Relaxed structures: R-3m Bi2Te3(0001) on P63/mmc K3Sb(0001)

7 cells of Bi2Te3(0001) on 4 of K3Sb(0001), with [1-540] along [11-20]; the film is strained by +3.8% and +3.8% in the plane and −5.1% along its normal. The learned potential PET-MAD placed the film on the substrate, for up to three pairs of terminations. DFT then relaxed up to 6 Å on each side of the interface, with the rest of the substrate held and the rest of the film rigid, and the same atoms of each slab alone.

The interface (42 Bi, 60 K, 20 Sb and 63 Te atoms), relaxed in r2SCAN+rVV10:
185
Lattice="12.0602 0 0 -6.0301 10.4444 0 0 0 69.12" pbc="T T F"
K 0.003 3.482 7.159
K 6.033 3.482 7.159
K -3.012 8.704 7.159
K 3.018 8.704 7.159
Sb 3.023 1.746 8.891
Sb 9.053 1.746 8.891
K -3.011 5.22 8.945
K 3.019 5.22 8.945
Sb 0.008 6.968 8.891
Sb 6.038 6.968 8.891
K -6.026 10.442 8.945
K 0.004 10.442 8.945
K -0.009 3.477 10.728
K 6.021 3.477 10.728
K -3.024 8.699 10.728
K 3.006 8.699 10.728
K 3.015 1.741 12.502
K 9.045 1.741 12.502
K 0 6.963 12.502
K 6.03 6.963 12.502
K 0 0 14.287
K 6.03 0 14.287
Sb 0 3.482 14.287
Sb 6.03 3.482 14.287
K -3.015 5.222 14.287
K 3.015 5.222 14.287
Sb -3.015 8.704 14.287
Sb 3.015 8.704 14.287
K 3.015 1.741 16.073
K 9.045 1.741 16.073
K 0 6.963 16.073
K 6.03 6.963 16.073
K 0 3.482 17.848
K 6.03 3.482 17.848
K -3.015 8.704 17.848
K 3.015 8.704 17.848
K 0 0 19.634
K 6.03 0 19.634
Sb 3.015 1.741 19.634
Sb 9.045 1.741 19.634
K -3.015 5.222 19.634
K 3.015 5.222 19.634
Sb 0 6.963 19.634
Sb 6.03 6.963 19.634
K 0 3.482 21.419
K 6.03 3.482 21.419
K -3.015 8.704 21.419
K 3.015 8.704 21.419
K 3.015 1.741 23.195
K 9.045 1.741 23.195
K 0 6.963 23.195
K 6.03 6.963 23.195
K 0 0 24.98
K 6.03 0 24.98
Sb 0 3.482 24.98
Sb 6.03 3.482 24.98
K -3.015 5.222 24.98
K 3.015 5.222 24.98
Sb -3.015 8.704 24.98
Sb 3.015 8.704 24.98
K 3.015 1.741 26.766
K 9.045 1.741 26.766
K 0 6.963 26.766
K 6.03 6.963 26.766
K 6.023 3.473 28.669
K 0.015 3.706 28.711
K 2.801 8.543 28.712
K -2.8 8.567 28.717
K 6.027 10.414 29.318
Sb -0.006 6.929 30.23
Sb 9.017 1.652 30.259
Sb 2.97 1.752 30.261
Sb 6.077 6.95 30.26
K -2.911 5.359 31.431
K 0.073 10.215 31.443
K 2.802 5.209 31.462
K 6.019 3.416 32.213
K -0.275 2.449 32.31
K 3.985 8.944 32.3
K -3.726 9.395 32.324
Te 4.287 1.374 34.668
Te 8.635 2.926 34.666
Te 5.126 5.918 34.664
Te 0.887 4.466 34.769
Te -2.559 7.328 34.759
Te 1.641 8.876 34.761
Te 6.015 10.374 34.776
Bi 9.407 0.438 36.392
Bi 1.737 1.991 36.397
Bi 6.026 3.437 36.369
Bi -1.718 4.882 36.43
Bi 2.615 6.439 36.432
Bi 6.931 7.863 36.39
Bi -0.905 9.417 36.428
Te 6.878 0.955 38.259
Te -0.851 2.414 38.271
Te 3.458 3.917 38.261
Te 7.732 5.399 38.256
Te -0.007 6.899 38.297
Te 4.303 8.42 38.271
Te -3.473 9.874 38.27
Bi 4.303 1.438 40.289
Bi 8.61 2.93 40.289
Bi 0.857 4.422 40.289
Bi 5.164 5.914 40.289
Bi -2.589 7.406 40.289
Bi 1.718 8.898 40.289
Bi 6.026 10.39 40.289
Te 9.472 0.443 41.917
Te 1.719 1.936 41.917
Te 6.027 3.428 41.917
Te -1.726 4.92 41.917
Te 2.581 6.412 41.917
Te 6.888 7.904 41.917
Te -0.865 9.396 41.917
Te 6.889 0.941 44.755
Te -0.864 2.433 44.755
Te 3.443 3.925 44.755
Te 7.75 5.417 44.755
Te -0.003 6.909 44.755
Te 4.304 8.401 44.755
Te -3.449 9.893 44.755
Bi 4.305 1.439 46.383
Bi 8.612 2.931 46.383
Bi 0.859 4.423 46.383
Bi 5.166 5.915 46.383
Bi -2.587 7.407 46.383
Bi 1.721 8.9 46.383
Bi 6.028 10.392 46.383
Te 9.473 0.443 48.334
Te 1.72 1.935 48.334
Te 6.027 3.427 48.334
Te -1.726 4.919 48.334
Te 2.582 6.412 48.334
Te 6.889 7.904 48.334
Te -0.864 9.396 48.334
Bi 6.887 0.941 50.285
Bi -0.866 2.433 50.285
Bi 3.441 3.925 50.285
Bi 7.749 5.417 50.285
Bi -0.004 6.909 50.285
Bi 4.303 8.401 50.285
Bi -3.45 9.893 50.285
Te 4.304 1.438 51.913
Te 8.611 2.93 51.913
Te 0.858 4.422 51.913
Te 5.165 5.914 51.913
Te -2.588 7.406 51.913
Te 1.719 8.898 51.913
Te 6.026 10.39 51.913
Te 9.473 0.443 54.75
Te 1.72 1.935 54.75
Te 6.027 3.427 54.75
Te -1.726 4.919 54.75
Te 2.582 6.411 54.75
Te 6.889 7.904 54.75
Te -0.864 9.396 54.75
Bi 6.889 0.942 56.378
Bi -0.864 2.434 56.378
Bi 3.444 3.926 56.378
Bi 7.751 5.418 56.378
Bi -0.002 6.91 56.378
Bi 4.305 8.402 56.378
Bi -3.448 9.894 56.378
Te 4.303 1.442 58.332
Te 8.61 2.934 58.332
Te 0.857 4.426 58.332
Te 5.165 5.918 58.332
Te -2.588 7.41 58.332
Te 1.719 8.902 58.332
Te 6.026 10.395 58.332
Bi 9.471 0.449 60.332
Bi 1.718 1.941 60.332
Bi 6.025 3.433 60.332
Bi -1.728 4.926 60.332
Bi 2.579 6.418 60.332
Bi 6.886 7.91 60.332
Bi -0.867 9.402 60.332
Te 6.887 0.948 61.954
Te -0.866 2.44 61.954
Te 3.441 3.932 61.954
Te 7.749 5.424 61.954
Te -0.004 6.916 61.954
Te 4.303 8.408 61.954
Te -3.45 9.9 61.954

The strained slab of R-3m Bi2Te3(0001) alone (42 Bi and 63 Te atoms), relaxed in r2SCAN+rVV10:
105
Lattice="12.0602 0 0 -6.0301 10.4444 0 0 0 40.32" pbc="T T F"
Te 4.295 1.425 6.541
Te 8.602 2.917 6.542
Te 0.85 4.409 6.542
Te 5.156 5.901 6.542
Te -2.597 7.393 6.541
Te 1.711 8.885 6.542
Te 6.018 10.377 6.542
Bi 9.463 0.429 8.165
Bi 1.71 1.922 8.165
Bi 6.017 3.414 8.165
Bi -1.736 4.906 8.165
Bi 2.571 6.398 8.165
Bi 6.878 7.89 8.165
Bi -0.874 9.382 8.164
Te 6.879 0.927 10.138
Te -0.873 2.419 10.138
Te 3.434 3.911 10.138
Te 7.741 5.403 10.138
Te -0.012 6.895 10.138
Te 4.296 8.387 10.138
Te -3.458 9.879 10.138
Bi 4.293 1.422 12.114
Bi 8.6 2.915 12.114
Bi 0.847 4.407 12.114
Bi 5.155 5.899 12.114
Bi -2.598 7.391 12.114
Bi 1.709 8.883 12.114
Bi 6.016 10.375 12.114
Te 9.463 0.428 13.742
Te 1.71 1.92 13.742
Te 6.017 3.412 13.742
Te -1.736 4.904 13.742
Te 2.571 6.396 13.742
Te 6.878 7.888 13.742
Te -0.875 9.38 13.742
Te 6.879 0.925 16.579
Te -0.874 2.417 16.579
Te 3.433 3.909 16.579
Te 7.741 5.401 16.579
Te -0.012 6.893 16.579
Te 4.295 8.385 16.579
Te -3.458 9.877 16.579
Bi 4.295 1.424 18.207
Bi 8.603 2.916 18.207
Bi 0.85 4.408 18.207
Bi 5.157 5.9 18.207
Bi -2.596 7.392 18.207
Bi 1.711 8.884 18.207
Bi 6.018 10.376 18.207
Te 9.463 0.427 20.158
Te 1.71 1.92 20.158
Te 6.018 3.412 20.158
Te -1.735 4.904 20.158
Te 2.572 6.396 20.158
Te 6.879 7.888 20.158
Te -0.874 9.38 20.158
Bi 6.877 0.925 22.109
Bi -0.875 2.417 22.109
Bi 3.432 3.909 22.109
Bi 7.739 5.401 22.109
Bi -0.014 6.893 22.109
Bi 4.293 8.385 22.109
Bi -3.46 9.877 22.109
Te 4.294 1.422 23.737
Te 8.601 2.915 23.737
Te 0.848 4.407 23.737
Te 5.155 5.899 23.737
Te -2.598 7.391 23.737
Te 1.71 8.883 23.737
Te 6.017 10.375 23.737
Te 9.463 0.427 26.574
Te 1.71 1.919 26.574
Te 6.018 3.412 26.574
Te -1.735 4.904 26.574
Te 2.572 6.396 26.574
Te 6.879 7.888 26.574
Te -0.874 9.38 26.574
Bi 6.88 0.926 28.202
Bi -0.873 2.418 28.202
Bi 3.434 3.91 28.202
Bi 7.741 5.402 28.202
Bi -0.012 6.894 28.202
Bi 4.295 8.386 28.202
Bi -3.458 9.879 28.202
Te 4.294 1.427 30.157
Te 8.601 2.918 30.157
Te 0.848 4.411 30.157
Te 5.155 5.903 30.157
Te -2.598 7.395 30.157
Te 1.709 8.887 30.157
Te 6.016 10.379 30.157
Bi 9.461 0.434 32.157
Bi 1.708 1.926 32.157
Bi 6.015 3.418 32.157
Bi -1.738 4.91 32.157
Bi 2.57 6.402 32.157
Bi 6.877 7.894 32.157
Bi -0.876 9.386 32.157
Te 6.878 0.932 33.778
Te -0.875 2.424 33.778
Te 3.432 3.916 33.778
Te 7.739 5.408 33.778
Te -0.014 6.9 33.778
Te 4.293 8.392 33.778
Te -3.46 9.884 33.778
